Relaxed crystal structures

NaNO2 (Pmmn), relaxed in r2SCAN:
{"group": "Pmmn", "origin": 2, "cell": {"a": 3.56, "b": 5.382, "c": 5.525}, "sites": [["Na", "2a", 0.25, 0.25, 0.202], ["N", "2a", 0.25, 0.25, 0.6586], ["O", "4e", 0.25, 0.0539, 0.7819]]}

NaGeN (P63mc), relaxed in PBE:
{"group": "P6_3mc", "cell": {"a": 3.106, "c": 10.517}, "sites": [["Ge", "2a", 0, 0, 0], ["N", "2b", "1/3", "2/3", 0.911], ["Na", "2b", "1/3", "2/3", 0.2473]]}

Na3Sn2NbN4 (P-3m1), relaxed in r2SCAN:
{"group": "P-3m1", "cell": {"a": 3.233, "c": 16.499}, "sites": [["Nb", "1a", 0, 0, 0], ["N", "2d", "1/3", "2/3", 0.0639], ["Na", "2d", "2/3", "1/3", 0.1684], ["N", "2c", 0, 0, 0.2725], ["Sn", "2d", "1/3", "2/3", 0.3362], ["Na", "1b", 0, 0, 0.5]]}

Na3Sn2NbN4 (P63/mmc), relaxed in r2SCAN:
{"group": "P6_3/mmc", "cell": {"a": 3.232, "c": 33.07}, "sites": [["Nb", "2a", 0, 0, 0], ["N", "4f", "1/3", "2/3", 0.0319], ["Na", "4f", "2/3", "1/3", 0.084], ["N", "4e", 0, 0, 0.1359], ["Sn", "4f", "1/3", "2/3", 0.1677], ["Na", "2b", 0, 0, 0.25]]}

Na3Zr2Sn2N5 (R3m), relaxed in r2SCAN:
{"group": "R3m", "cell": {"a": 3.299, "c": 57.762}, "sites": [["N", "3a", 0, 0, 0], ["Zr", "3a", 0, 0, 0.6914], ["Zr", "3a", 0, 0, 0.3085], ["N", "3a", 0, 0, 0.3748], ["N", "3a", 0, 0, 0.6252], ["Na", "3a", 0, 0, 0.0719], ["Na", "3a", 0, 0, 0.928], ["N", "3a", 0, 0, 0.7683], ["N", "3a", 0, 0, 0.2317], ["Sn", "3a", 0, 0, 0.4528], ["Sn", "3a", 0, 0, 0.5471], ["Na", "3a", 0, 0, 0.833]]}

Na3Zr2Sn2N5 (P3m1), relaxed in r2SCAN:
{"group": "P3m1", "cell": {"a": 3.298, "c": 19.361}, "sites": [["N", "1a", 0, 0, 0], ["Zr", "1b", "1/3", "2/3", 0.0738], ["N", "1c", "2/3", "1/3", 0.1238], ["Na", "1a", 0, 0, 0.2165], ["N", "1c", "2/3", "1/3", 0.3069], ["Sn", "1b", "1/3", "2/3", 0.3602], ["Na", "1a", 0, 0, 0.5018], ["Sn", "1b", "1/3", "2/3", 0.6435], ["N", "1c", "2/3", "1/3", 0.6968], ["Na", "1a", 0, 0, 0.7852], ["N", "1b", "1/3", "2/3", 0.8762], ["Zr", "1c", "2/3", "1/3", 0.9261]]}
